Relaxed point defects in LaZnAsO (R-3m)

Each is one defect in a periodic cell, named by the atoms that it adds and removes. Nearby atoms may have rearranged, and its site needn't be the most stable one. Unless it was free, the lattice is the bulk crystal's, which may come from another functional.

One O vacancy (As14La14O13Zn14, charge +2), relaxed in r2SCAN+rVV10:
55
Lattice="-10.2183 -3.5397 0 -8.1746 7.0794 0 -2.0437 -1.1799 -10.6523" pbc="T T T"
O -4.083 -0.157 -9.886
O -14.156 3.625 -9.895
O -10.377 3.624 -9.9
O -10.241 -3.54 -9.769
O -16.346 0.002 -9.755
O -12.256 0.03 -9.765
O -8.166 -0.019 -9.768
La -8.162 -2.357 -9.151
La -18.403 1.187 -9.154
La -14.293 1.184 -9.151
La -10.225 1.183 -9.151
La -12.262 -2.377 -9.147
La -6.135 1.161 -9.149
La -12.259 4.72 -8.928
As -14.304 -1.203 -7.007
As -10.21 -1.2 -7.005
As -6.141 -1.173 -6.953
As -12.248 2.339 -6.951
As -16.351 2.352 -7.01
As -8.188 2.357 -7.009
As -10.194 5.902 -6.958
Zn -12.249 -0.03 -6.277
Zn -14.309 3.532 -6.265
Zn -6.131 3.531 -6.297
Zn -10.198 -3.535 -6.225
Zn -8.191 0.012 -6.224
Zn -4.072 -0.007 -6.218
Zn -10.2 3.55 -6.217
Zn -14.276 -1.197 -4.425
Zn -10.208 -1.181 -4.413
Zn -6.14 -1.162 -4.378
Zn -16.39 2.34 -4.426
Zn -12.266 2.395 -4.389
Zn -8.187 2.357 -4.414
Zn -10.216 5.904 -4.374
As -12.25 0.035 -3.669
As -14.352 3.538 -3.664
As -6.102 3.514 -3.683
As -10.243 -3.54 -3.581
As -8.183 0.014 -3.631
As -4.059 -0.004 -3.579
As -10.215 3.578 -3.577
La -12.26 -2.144 -1.59
La -12.453 4.612 -1.594
La -7.982 4.612 -1.596
La -8.214 -2.354 -1.507
La -14.306 1.18 -1.506
La -10.197 1.214 -1.508
La -6.114 1.151 -1.511
O -6.161 -1.223 -0.876
O -10.234 -1.127 -0.873
O -16.328 2.333 -0.878
O -12.289 2.352 -0.881
O -8.117 2.351 -0.879
O -4.074 2.385 -0.878

One O vacancy (As14La14O13Zn14, charge +1, atomic moments summing to 0.3 μB), relaxed in r2SCAN+rVV10:
55
Lattice="-10.2183 -3.5397 0 -8.1746 7.0794 0 -2.0437 -1.1799 -10.6523" pbc="T T T"
O -10.235 -3.54 -9.77
O -4.082 -0.08 -9.831
O -16.351 0.001 -9.761
O -12.257 0.02 -9.771
O -8.169 -0.01 -9.772
O -14.235 3.58 -9.832
O -10.299 3.586 -9.839
La -12.264 -2.371 -9.143
La -8.167 -2.361 -9.145
La -18.399 1.182 -9.146
La -14.299 1.178 -9.145
La -10.221 1.183 -9.145
La -6.132 1.17 -9.145
La -12.261 4.72 -9.026
As -14.303 -1.198 -7.013
As -10.213 -1.193 -7.011
As -6.133 -1.181 -6.983
As -12.255 2.347 -6.993
As -16.353 2.356 -7.01
As -8.185 2.353 -7.009
As -10.209 5.895 -6.978
Zn -12.251 -0.012 -6.269
Zn -14.304 3.535 -6.261
Zn -6.13 3.534 -6.279
Zn -10.21 -3.535 -6.225
Zn -8.18 0.002 -6.233
Zn -4.076 -0.005 -6.223
Zn -10.211 3.543 -6.222
Zn -14.291 -1.19 -4.424
Zn -10.21 -1.182 -4.414
Zn -6.134 -1.17 -4.39
Zn -16.371 2.352 -4.423
Zn -12.262 2.379 -4.41
Zn -8.187 2.359 -4.412
Zn -10.217 5.902 -4.37
As -12.253 0.023 -3.669
As -14.325 3.541 -3.661
As -6.115 3.528 -3.673
As -10.228 -3.535 -3.612
As -8.176 0.011 -3.638
As -4.072 0.004 -3.61
As -10.219 3.56 -3.61
La -2.042 1.328 -1.551
La -8.046 4.649 -1.556
La -12.388 4.651 -1.553
La -8.195 -2.36 -1.508
La -14.304 1.181 -1.505
La -10.208 1.202 -1.509
La -6.116 1.166 -1.511
O -6.15 -1.204 -0.877
O -10.221 -1.15 -0.877
O -16.335 2.342 -0.88
O -12.28 2.354 -0.88
O -8.141 2.352 -0.88
O -4.076 2.375 -0.88

One As vacancy (As13La14O14Zn14, charge +3), loosely relaxed in r2SCAN+rVV10:
55
Lattice="-10.2183 -3.5397 0 -8.1746 7.0794 0 -2.0437 -1.1799 -10.6523" pbc="T T T"
O -10.288 -3.575 -9.75
O -16.356 -0.005 -9.794
O -12.249 -0.005 -9.795
O -8.179 -0.002 -9.794
O -4.019 -0.046 -9.756
O -14.312 3.55 -9.801
O -10.219 3.622 -9.755
La -8.207 -2.364 -9.167
La -12.26 -2.293 -9.208
La -18.333 1.145 -9.211
La -6.117 1.148 -9.168
La -14.302 1.174 -9.185
La -10.199 1.201 -9.165
La -12.322 4.682 -9.24
As -14.277 -1.164 -7.036
As -10.249 -1.163 -7.036
As -6.131 -1.221 -7.048
As -16.336 2.317 -7.031
As -12.278 2.378 -7.045
As -8.137 2.372 -7.048
Zn -8.174 0.005 -6.275
Zn -12.265 0.018 -6.209
Zn -14.294 3.533 -6.208
Zn -6.114 3.532 -6.211
Zn -9.779 -3.296 -6.094
Zn -4.493 0.231 -6.106
Zn -10.208 3.073 -6.11
Zn -6.187 -1.226 -4.388
Zn -14.282 -1.132 -4.385
Zn -10.245 -1.119 -4.378
Zn -16.327 2.298 -4.37
Zn -8.106 2.344 -4.402
Zn -12.317 2.364 -4.38
Zn -10.227 5.904 -4.168
As -10.228 -3.531 -3.712
As -8.178 0.007 -3.677
As -4.093 -0.001 -3.72
As -10.208 3.554 -3.731
As -12.263 0.026 -3.647
As -14.33 3.534 -3.645
As -6.113 3.524 -3.635
La -8.185 -2.357 -1.515
La -14.294 1.164 -1.53
La -10.203 1.195 -1.533
La -6.139 1.18 -1.508
La -2.034 1.202 -1.513
La -12.309 4.699 -1.533
La -8.148 4.721 -1.513
O -10.241 5.882 -0.961
O -10.217 -1.157 -0.906
O -6.162 -1.198 -0.888
O -4.056 2.321 -0.886
O -16.336 2.351 -0.904
O -12.247 2.362 -0.901
O -8.168 2.396 -0.887

One As vacancy (As13La14O14Zn14, charge -3), loosely relaxed in r2SCAN+rVV10:
55
Lattice="-10.2183 -3.5397 0 -8.1746 7.0794 0 -2.0437 -1.1799 -10.6523" pbc="T T T"
O -10.21 -3.484 -9.778
O -4.16 0.045 -9.806
O -12.298 0.078 -9.755
O -14.385 3.539 -9.751
O -10.261 3.511 -9.786
O -16.407 0.032 -9.727
O -8.202 0.027 -9.746
La -12.29 -2.353 -9.146
La -8.197 -2.322 -9.101
La -14.36 1.184 -9.101
La -10.254 1.189 -9.131
La -6.156 1.2 -9.104
La -18.513 1.255 -9.098
La -12.289 4.731 -9.119
Zn -10.371 5.972 -7.084
As -14.329 -1.298 -6.999
As -10.245 -1.115 -6.963
As -6.099 -1.126 -6.993
As -12.356 2.34 -6.969
As -16.455 2.373 -6.95
As -8.271 2.451 -6.948
Zn -10.468 -3.519 -6.278
Zn -12.37 -0.017 -6.277
Zn -8.169 0.048 -6.283
Zn -6.106 3.519 -6.279
Zn -14.4 3.604 -6.302
Zn -10.428 3.74 -6.216
Zn -10.202 5.894 -4.582
Zn -6.019 -1.101 -4.488
Zn -4.106 2.24 -4.47
Zn -10.225 -1.18 -4.384
Zn -16.388 2.393 -4.379
Zn -12.266 2.371 -4.381
Zn -8.224 2.39 -4.379
As -8.157 0.014 -3.651
As -12.296 0.007 -3.636
As -4.022 -0.027 -3.587
As -6.123 3.544 -3.642
As -14.315 3.581 -3.644
As -10.225 -3.516 -3.549
As -10.235 3.549 -3.542
La -8.187 -2.328 -1.493
La -14.349 1.207 -1.472
La -10.24 1.204 -1.483
La -6.122 1.188 -1.497
La -2.076 1.189 -1.499
La -12.282 4.737 -1.492
La -8.211 4.742 -1.512
O -10.223 -1.15 -0.877
O -6.136 -1.15 -0.861
O -12.314 2.332 -0.855
O -8.169 2.346 -0.872
O -4.132 2.413 -0.864
O -16.373 2.384 -0.838
O -10.235 5.898 -0.843

One As vacancy (As13La14O14Zn14, charge +1), loosely relaxed in r2SCAN+rVV10:
55
Lattice="-10.2183 -3.5397 0 -8.1746 7.0794 0 -2.0437 -1.1799 -10.6523" pbc="T T T"
O -16.355 -0.001 -9.767
O -12.26 -0.006 -9.772
O -8.175 0 -9.762
O -14.302 3.548 -9.765
O -10.266 -3.568 -9.749
O -4.035 -0.022 -9.744
O -10.218 3.599 -9.745
La -12.256 -2.318 -9.179
La -18.353 1.154 -9.183
La -14.299 1.179 -9.156
La -6.119 1.167 -9.151
La -12.298 4.703 -9.176
La -8.183 -2.366 -9.149
La -10.214 1.191 -9.148
As -14.253 -1.229 -6.993
As -10.245 -1.236 -7
As -6.103 -1.162 -6.994
As -16.382 2.308 -6.999
As -12.227 2.408 -6.987
As -8.221 2.395 -6.998
Zn -10.269 -3.605 -6.209
Zn -12.239 0.016 -6.219
Zn -8.204 0.001 -6.222
Zn -4.017 -0.048 -6.206
Zn -14.321 3.545 -6.239
Zn -6.117 3.48 -6.229
Zn -10.211 3.67 -6.22
Zn -10.227 5.885 -4.799
Zn -14.305 -1.192 -4.386
Zn -10.22 -1.195 -4.384
Zn -6.131 -1.163 -4.386
Zn -16.356 2.358 -4.391
Zn -12.25 2.368 -4.387
Zn -8.191 2.366 -4.391
As -10.274 -3.57 -3.694
As -4.032 -0.027 -3.68
As -14.313 3.551 -3.651
As -10.212 3.607 -3.672
As -12.256 0.012 -3.641
As -8.179 0.011 -3.647
As -6.125 3.537 -3.64
La -8.18 -2.365 -1.505
La -14.293 1.177 -1.518
La -10.219 1.204 -1.523
La -6.125 1.181 -1.496
La -2.036 1.174 -1.507
La -12.269 4.725 -1.521
La -8.18 4.735 -1.508
O -10.212 -1.159 -0.895
O -6.155 -1.193 -0.873
O -4.072 2.337 -0.876
O -16.336 2.35 -0.897
O -12.255 2.367 -0.879
O -8.164 2.376 -0.878
O -10.235 5.891 -0.875

One As vacancy (As13La14O14Zn14, charge -1), loosely relaxed in r2SCAN+rVV10:
55
Lattice="-10.2183 -3.5397 0 -8.1746 7.0794 0 -2.0437 -1.1799 -10.6523" pbc="T T T"
O -10.18 -3.524 -9.839
O -16.307 -0.012 -9.762
O -12.235 -0.009 -9.753
O -8.162 0.025 -9.742
O -4.039 -0.011 -9.734
O -14.265 3.55 -9.746
O -10.205 3.611 -9.742
La -12.207 -2.365 -9.162
La -18.329 1.191 -9.183
La -8.164 -2.364 -9.138
La -14.274 1.17 -9.109
La -10.2 1.193 -9.116
La -6.108 1.18 -9.127
La -12.268 4.726 -9.143
As -10.208 -1.268 -7.001
As -6.128 -1.137 -6.961
As -16.311 2.301 -7.016
As -12.174 2.445 -6.96
As -14.195 -1.356 -6.931
As -8.283 2.521 -6.944
Zn -10.714 -3.981 -6.688
Zn -12.2 0.014 -6.282
Zn -8.241 0.065 -6.26
Zn -14.309 3.539 -6.298
Zn -6.06 3.466 -6.282
Zn -10.307 4.113 -6.266
Zn -3.848 -0.371 -6.184
Zn -10.225 -1.249 -4.451
Zn -16.406 2.385 -4.481
Zn -14.307 -1.2 -4.384
Zn -6.144 -1.158 -4.383
Zn -12.248 2.366 -4.403
Zn -8.198 2.391 -4.396
Zn -10.337 5.906 -4.448
As -10.295 -3.582 -3.736
As -12.247 0.004 -3.651
As -8.202 0.017 -3.651
As -14.317 3.546 -3.658
As -10.229 3.571 -3.614
As -6.127 3.56 -3.646
As -4.124 0.019 -3.536
La -8.176 -2.358 -1.554
La -14.281 1.175 -1.524
La -10.216 1.2 -1.499
La -6.128 1.197 -1.485
La -2.028 1.17 -1.5
La -12.261 4.731 -1.496
La -8.175 4.744 -1.501
O -10.208 -1.174 -0.896
O -6.137 -1.173 -0.871
O -12.246 2.35 -0.859
O -16.317 2.355 -0.915
O -8.167 2.385 -0.853
O -4.064 2.359 -0.852
O -10.214 5.902 -0.85

One As vacancy (As13La14O14Zn14, charge +2, atomic moments summing to 0.4 μB), loosely relaxed in r2SCAN+rVV10:
55
Lattice="-10.2183 -3.5397 0 -8.1746 7.0794 0 -2.0437 -1.1799 -10.6523" pbc="T T T"
O -16.358 0.002 -9.778
O -12.256 -0.015 -9.782
O -8.178 0.003 -9.775
O -14.303 3.55 -9.774
O -10.267 -3.57 -9.748
O -4.033 -0.027 -9.743
O -10.222 3.602 -9.748
La -8.191 -2.363 -9.169
La -12.254 -2.316 -9.195
La -18.352 1.15 -9.2
La -14.298 1.176 -9.179
La -10.211 1.193 -9.163
La -6.121 1.165 -9.167
La -12.306 4.7 -9.192
As -14.263 -1.197 -7.013
As -10.242 -1.189 -7.019
As -6.126 -1.184 -7.013
As -16.356 2.308 -7.016
As -12.256 2.399 -7.011
As -8.19 2.388 -7.013
Zn -10.017 -3.444 -6.151
Zn -12.247 0.021 -6.21
Zn -8.193 0.013 -6.231
Zn -4.224 0.072 -6.154
Zn -14.314 3.549 -6.219
Zn -10.221 3.457 -6.169
Zn -6.117 3.5 -6.217
Zn -10.235 5.884 -4.583
Zn -14.303 -1.171 -4.388
Zn -10.225 -1.16 -4.383
Zn -6.151 -1.195 -4.387
Zn -16.335 2.328 -4.381
Zn -12.28 2.349 -4.392
Zn -8.165 2.347 -4.399
As -10.262 -3.561 -3.709
As -8.174 0.003 -3.652
As -4.053 -0.022 -3.696
As -10.216 3.578 -3.7
As -12.261 0.005 -3.645
As -14.313 3.54 -3.646
As -6.126 3.526 -3.638
La -8.178 -2.363 -1.501
La -14.297 1.172 -1.519
La -10.214 1.188 -1.522
La -6.134 1.184 -1.495
La -2.033 1.18 -1.498
La -12.279 4.712 -1.515
La -8.169 4.729 -1.503
O -10.211 -1.163 -0.901
O -6.153 -1.193 -0.888
O -4.066 2.329 -0.887
O -16.341 2.352 -0.905
O -12.247 2.363 -0.896
O -8.172 2.382 -0.889
O -10.235 5.887 -0.895

One As vacancy (As13La14O14Zn14, charge -2, atomic moments summing to 0.5 μB), loosely relaxed in r2SCAN+rVV10:
55
Lattice="-10.2183 -3.5397 0 -8.1746 7.0794 0 -2.0437 -1.1799 -10.6523" pbc="T T T"
O -10.219 -3.579 -9.766
O -16.331 -0.048 -9.752
O -8.182 -0.039 -9.754
O -4.129 -0.018 -9.777
O -14.337 3.483 -9.759
O -10.225 3.502 -9.788
O -12.259 -0.059 -9.736
La -12.281 -2.461 -9.119
La -8.19 -2.41 -9.13
La -18.375 1.129 -9.142
La -14.289 1.136 -9.105
La -10.224 1.149 -9.101
La -6.157 1.148 -9.116
La -12.293 4.684 -9.145
As -14.284 -1.304 -6.974
As -6.251 -1.236 -6.994
As -16.324 2.276 -6.971
As -12.175 2.379 -6.989
As -8.294 2.411 -6.983
As -10.275 -1.33 -6.945
Zn -10.264 5.644 -6.918
Zn -4.093 -0.22 -6.354
Zn -12.281 0.006 -6.284
Zn -8.272 0.024 -6.284
Zn -14.268 3.448 -6.287
Zn -6.155 3.41 -6.289
Zn -10.306 -3.808 -6.175
Zn -12.135 2.411 -4.48
Zn -8.257 2.402 -4.466
Zn -14.28 -1.215 -4.396
Zn -10.208 -1.221 -4.378
Zn -6.133 -1.201 -4.412
Zn -16.318 2.336 -4.386
Zn -10.102 5.876 -4.431
As -8.161 0.013 -3.651
As -4.043 -0.037 -3.672
As -12.24 0.018 -3.644
As -14.265 3.518 -3.644
As -6.119 3.508 -3.647
As -10.193 3.58 -3.565
As -10.154 -3.538 -3.523
La -8.151 -2.379 -1.5
La -14.286 1.152 -1.505
La -10.205 1.172 -1.484
La -6.126 1.154 -1.505
La -2.045 1.166 -1.503
La -12.243 4.681 -1.501
La -8.177 4.686 -1.495
O -6.12 -1.198 -0.872
O -16.298 2.325 -0.869
O -12.251 2.312 -0.853
O -4.109 2.337 -0.875
O -10.229 5.893 -0.866
O -10.206 -1.216 -0.848
O -8.154 2.3 -0.848

One As vacancy (As13La14O14Zn14, charge -4, atomic moments summing to 0.5 μB), relaxed in r2SCAN+rVV10:
55
Lattice="-10.2183 -3.5397 0 -8.1746 7.0794 0 -2.0437 -1.1799 -10.6523" pbc="T T T"
O -10.206 -3.487 -9.782
O -12.286 0.088 -9.759
O -4.18 0.051 -9.819
O -14.402 3.533 -9.755
O -10.24 3.495 -9.796
O -16.383 0.027 -9.732
O -8.2 0.021 -9.748
La -12.301 -2.366 -9.089
La -8.191 -2.335 -9.089
La -18.501 1.235 -9.063
La -14.354 1.182 -9.073
La -10.254 1.191 -9.118
La -6.153 1.205 -9.083
La -12.273 4.736 -9.086
Zn -10.377 5.981 -7.128
As -14.353 -1.27 -6.988
As -10.248 -1.126 -6.955
As -6.084 -1.139 -6.984
As -12.322 2.337 -6.967
As -16.435 2.402 -6.946
As -8.226 2.399 -6.94
Zn -10.483 -3.548 -6.303
Zn -16.322 0.02 -6.308
Zn -12.372 -0.019 -6.285
Zn -8.145 0.005 -6.287
Zn -14.371 3.593 -6.313
Zn -10.349 3.76 -6.301
Zn -10.272 5.945 -4.649
Zn -6.018 -1.098 -4.48
Zn -4.126 2.231 -4.472
Zn -10.23 -1.192 -4.377
Zn -16.402 2.409 -4.38
Zn -12.254 2.376 -4.393
Zn -8.24 2.395 -4.381
As -12.307 0.003 -3.641
As -8.165 0.013 -3.644
As -14.314 3.579 -3.644
As -10.247 3.576 -3.564
As -6.137 3.555 -3.65
As -10.249 -3.523 -3.545
As -4.048 -0.013 -3.537
La -8.193 -2.332 -1.491
La -14.35 1.207 -1.47
La -10.249 1.198 -1.489
La -6.128 1.19 -1.506
La -2.08 1.19 -1.498
La -12.278 4.746 -1.484
La -8.215 4.737 -1.509
O -10.224 -1.152 -0.855
O -6.147 -1.146 -0.857
O -12.31 2.339 -0.853
O -8.182 2.332 -0.871
O -4.143 2.42 -0.851
O -16.373 2.383 -0.843
O -10.23 5.896 -0.832

One La vacancy (As14La13O14Zn14, charge -3), loosely relaxed in r2SCAN+rVV10:
55
Lattice="-10.2183 -3.5397 0 -8.1746 7.0794 0 -2.0437 -1.1799 -10.6523" pbc="T T T"
O -10.197 -3.514 -9.757
O -16.351 0.003 -9.753
O -12.26 -0.022 -9.757
O -8.208 0.017 -9.762
O -4.098 0.434 -9.835
O -14.691 3.305 -9.84
O -9.835 3.332 -9.838
La -18.391 1.185 -9.151
La -6.137 1.179 -9.154
La -12.273 -2.371 -9.146
La -8.155 -2.361 -9.144
La -14.302 1.175 -9.145
La -10.228 1.198 -9.143
As -10.215 -1.187 -6.963
As -6.095 -1.197 -7.049
As -12.258 2.372 -7.027
As -8.166 2.358 -6.957
As -10.238 5.883 -7.039
As -14.305 -1.182 -6.948
As -16.347 2.365 -6.943
Zn -8.116 -0.024 -6.263
Zn -4.078 -0.024 -6.293
Zn -14.266 3.563 -6.296
Zn -10.239 3.56 -6.294
Zn -10.264 -3.564 -6.232
Zn -12.253 0.046 -6.231
Zn -6.122 3.551 -6.211
Zn -6.134 -1.174 -4.463
Zn -14.323 -1.196 -4.378
Zn -10.232 -1.19 -4.393
Zn -12.265 2.337 -4.447
Zn -16.353 2.387 -4.376
Zn -8.198 2.37 -4.394
Zn -10.225 5.899 -4.444
As -10.228 -3.532 -3.608
As -12.275 -0.016 -3.611
As -8.18 0.007 -3.649
As -4.094 -0.003 -3.638
As -10.232 3.545 -3.64
As -14.284 3.558 -3.64
As -6.147 3.566 -3.613
La -8.141 -2.348 -1.499
La -14.306 1.19 -1.487
La -10.233 1.157 -1.498
La -6.151 1.204 -1.503
La -2.05 1.146 -1.418
La -12.235 4.743 -1.427
La -8.213 4.742 -1.419
O -10.223 5.899 -1.041
O -10.142 -1.195 -0.905
O -6.15 -1.103 -0.906
O -12.237 2.292 -0.904
O -8.228 2.303 -0.906
O -16.301 2.424 -0.904
O -4.165 2.373 -0.905

One Zn vacancy (As14La14O14Zn13, charge -2), loosely relaxed in r2SCAN+rVV10:
55
Lattice="-10.2183 -3.5397 0 -8.1746 7.0794 0 -2.0437 -1.1799 -10.6523" pbc="T T T"
O -10.206 -3.533 -9.795
O -16.34 -0.004 -9.77
O -12.26 0.018 -9.779
O -8.17 -0.004 -9.775
O -4.106 0.012 -9.796
O -14.312 3.53 -9.778
O -10.219 3.52 -9.8
La -12.261 -2.378 -9.163
La -8.17 -2.371 -9.163
La -18.408 1.182 -9.159
La -10.212 1.177 -9.159
La -6.127 1.172 -9.155
La -14.3 1.175 -9.143
La -12.247 4.722 -9.146
As -10.21 5.893 -7.119
As -14.3 -1.217 -7.003
As -10.218 -1.221 -7.007
As -6.112 -1.178 -7
As -16.37 2.359 -7.002
As -12.227 2.363 -7.001
As -8.194 2.362 -7.001
Zn -12.253 -0.002 -6.268
Zn -8.179 -0.008 -6.263
Zn -14.298 3.532 -6.272
Zn -6.122 3.535 -6.268
Zn -10.32 -3.606 -6.145
Zn -3.971 -0.071 -6.145
Zn -10.204 3.664 -6.145
Zn -10.207 -1.23 -4.374
Zn -6.099 -1.139 -4.375
Zn -4.127 2.318 -4.376
Zn -16.374 2.415 -4.371
Zn -12.201 2.355 -4.375
Zn -8.227 2.375 -4.372
As -12.273 -0.011 -3.668
As -8.179 0.007 -3.661
As -14.28 3.551 -3.669
As -6.137 3.567 -3.666
As -10.251 -3.555 -3.641
As -4.056 -0.006 -3.64
As -10.216 3.581 -3.637
La -8.194 4.721 -1.552
La -8.183 -2.363 -1.541
La -14.302 1.186 -1.505
La -10.219 1.196 -1.536
La -6.115 1.172 -1.539
La -2.045 1.16 -1.549
La -12.24 4.738 -1.543
O -10.215 -1.19 -0.894
O -6.118 -1.178 -0.895
O -8.168 2.344 -0.894
O -16.341 2.355 -0.892
O -12.262 2.354 -0.884
O -4.093 2.37 -0.894
O -10.21 5.897 -0.861

One interstitial O atom (As14La14O15Zn14, charge -2), loosely relaxed in r2SCAN+rVV10:
57
Lattice="-10.2183 -3.5397 0 -8.1746 7.0794 0 -2.0437 -1.1799 -10.6523" pbc="T T T"
O -10.23 -3.616 -9.706
O -12.271 -0.05 -9.718
O -16.373 -0.04 -9.71
O -8.321 0.03 -9.661
O -3.948 0.027 -9.654
O -14.324 3.322 -9.66
O -10.21 3.488 -9.715
La -8.081 -2.363 -9.19
La -6.141 0.996 -9.196
La -12.374 4.726 -9.19
La -12.204 -2.4 -9.096
La -18.4 1.115 -9.113
La -14.335 1.058 -9.099
La -10.268 1.168 -9.099
As -14.316 -1.263 -6.962
As -10.197 -1.238 -6.957
As -16.356 2.313 -6.961
As -12.284 2.314 -6.956
As -8.162 2.299 -6.97
As -10.232 5.817 -6.976
As -6.137 -1.23 -6.943
Zn -10.231 -3.595 -6.211
Zn -12.258 -0.057 -6.21
Zn -4.073 -0.063 -6.212
Zn -8.176 -0.034 -6.181
Zn -14.313 3.492 -6.19
Zn -10.217 3.467 -6.204
Zn -6.127 3.493 -6.209
Zn -10.218 -1.24 -4.359
Zn -6.164 -1.228 -4.355
Zn -16.366 2.308 -4.36
Zn -12.288 2.291 -4.359
Zn -8.197 2.317 -4.365
Zn -4.098 2.306 -4.375
Zn -10.227 5.821 -4.38
As -10.255 -3.597 -3.609
As -12.27 -0.07 -3.606
As -4.095 -0.056 -3.641
As -8.181 -0.032 -3.588
As -14.312 3.515 -3.601
As -10.249 3.49 -3.599
As -6.126 3.479 -3.611
La -8.268 -2.433 -1.455
La -14.287 1.201 -1.457
La -8.129 4.609 -1.462
La -10.229 1.13 -1.444
La -6.01 1.05 -1.364
La -2.183 1.058 -1.358
La -12.267 4.825 -1.367
O -6.31 -1.331 -0.889
O -4.091 2.498 -0.889
O -10.062 5.741 -0.887
O -10.232 -1.213 -0.838
O -16.354 2.3 -0.843
O -12.247 2.305 -0.842
O -8.194 2.289 -0.842
O -4.089 -0.053 -0.032

One interstitial As atom (As15La14O14Zn14, charge +1), relaxed in r2SCAN+rVV10:
57
Lattice="-10.2183 -3.5397 0 -8.1746 7.0794 0 -2.0437 -1.1799 -10.6523" pbc="T T T"
O -10.21 -3.585 -9.827
O -16.339 -0.055 -9.792
O -12.255 -0.034 -9.812
O -8.185 -0.044 -9.795
O -4.102 -0.039 -9.828
O -14.302 3.496 -9.799
O -10.218 3.515 -9.793
La -12.259 -2.404 -9.254
La -8.177 -2.42 -9.197
La -18.372 1.136 -9.191
La -14.292 1.13 -9.193
La -6.141 1.12 -9.193
La -10.218 1.15 -9.176
La -12.265 4.689 -9.196
As -6.186 -1.267 -7.051
As -16.263 2.265 -7.054
As -12.283 2.375 -7.056
As -14.43 -1.197 -7.007
As -10.088 -1.17 -7.004
As -8.211 2.358 -7.034
As -10.176 5.738 -7.042
As -12.317 -2.426 -6.355
Zn -9.991 -3.67 -6.21
Zn -4.27 -0.212 -6.168
Zn -8.086 0.041 -6.21
Zn -12.202 0.175 -6.17
Zn -10.239 3.424 -6.161
Zn -14.304 3.49 -6.219
Zn -6.244 3.511 -6.165
Zn -10.212 -1.216 -4.367
Zn -6.191 -1.236 -4.383
Zn -16.32 2.287 -4.381
Zn -8.189 2.332 -4.411
Zn -4.118 2.324 -4.36
Zn -12.279 2.352 -4.378
Zn -10.228 5.849 -4.343
As -10.193 -3.596 -3.665
As -12.274 -0.008 -3.652
As -8.181 -0.013 -3.652
As -14.309 3.505 -3.653
As -4.134 -0.06 -3.641
As -10.222 3.499 -3.635
As -6.15 3.499 -3.624
La -2.051 1.139 -1.558
La -8.169 -2.403 -1.55
La -14.303 1.138 -1.521
La -6.146 1.136 -1.518
La -10.215 1.154 -1.542
La -12.268 4.679 -1.521
La -8.168 4.684 -1.516
O -10.224 -1.225 -1.002
O -6.13 -1.229 -0.903
O -16.333 2.307 -0.904
O -12.262 2.319 -0.905
O -8.171 2.33 -0.896
O -4.094 2.311 -0.916
O -10.219 5.862 -0.915

One interstitial As atom (As15La14O14Zn14, charge +3), relaxed in r2SCAN+rVV10:
57
Lattice="-10.2183 -3.5397 0 -8.1746 7.0794 0 -2.0437 -1.1799 -10.6523" pbc="T T T"
O -10.228 -3.581 -9.801
O -16.34 -0.052 -9.795
O -12.243 -0.057 -9.79
O -8.192 -0.043 -9.789
O -4.09 -0.02 -9.803
O -14.305 3.486 -9.824
O -10.228 3.538 -9.781
La -12.258 -2.405 -9.229
La -8.177 -2.428 -9.22
La -18.375 1.132 -9.193
La -14.281 1.136 -9.217
La -6.148 1.133 -9.192
La -10.216 1.162 -9.178
La -12.288 4.703 -9.214
As -6.263 -1.261 -7.078
As -16.236 2.224 -7.084
As -12.238 2.457 -7.086
As -14.281 -1.236 -6.979
As -10.222 -1.228 -6.967
As -8.179 2.341 -7.03
As -10.201 5.895 -6.981
Zn -9.977 -3.682 -6.345
Zn -4.297 -0.16 -6.349
Zn -12.258 0.208 -6.343
Zn -14.306 3.501 -6.255
Zn -8.166 0.031 -6.197
Zn -10.174 3.498 -6.176
Zn -6.164 3.471 -6.18
As -12.263 -2.426 -5.531
Zn -6.17 -1.286 -4.476
Zn -16.308 2.311 -4.482
Zn -12.301 2.341 -4.487
Zn -8.172 2.309 -4.435
Zn -10.097 -1.146 -4.303
Zn -4.25 2.384 -4.306
Zn -10.232 5.68 -4.298
As -10.219 -3.589 -3.746
As -4.115 -0.058 -3.749
As -12.285 -0.041 -3.742
As -14.308 3.483 -3.673
As -8.1 -0.018 -3.634
As -10.23 3.399 -3.628
As -6.213 3.551 -3.619
La -8.162 -2.413 -1.535
La -14.312 1.139 -1.523
La -10.201 1.129 -1.515
La -6.142 1.149 -1.504
La -2.058 1.143 -1.529
La -12.271 4.66 -1.54
La -8.188 4.686 -1.501
O -10.226 -1.241 -0.935
O -6.129 -1.232 -0.925
O -16.344 2.315 -0.911
O -12.252 2.294 -0.924
O -8.177 2.339 -0.889
O -4.089 2.306 -0.921
O -10.234 5.881 -0.933
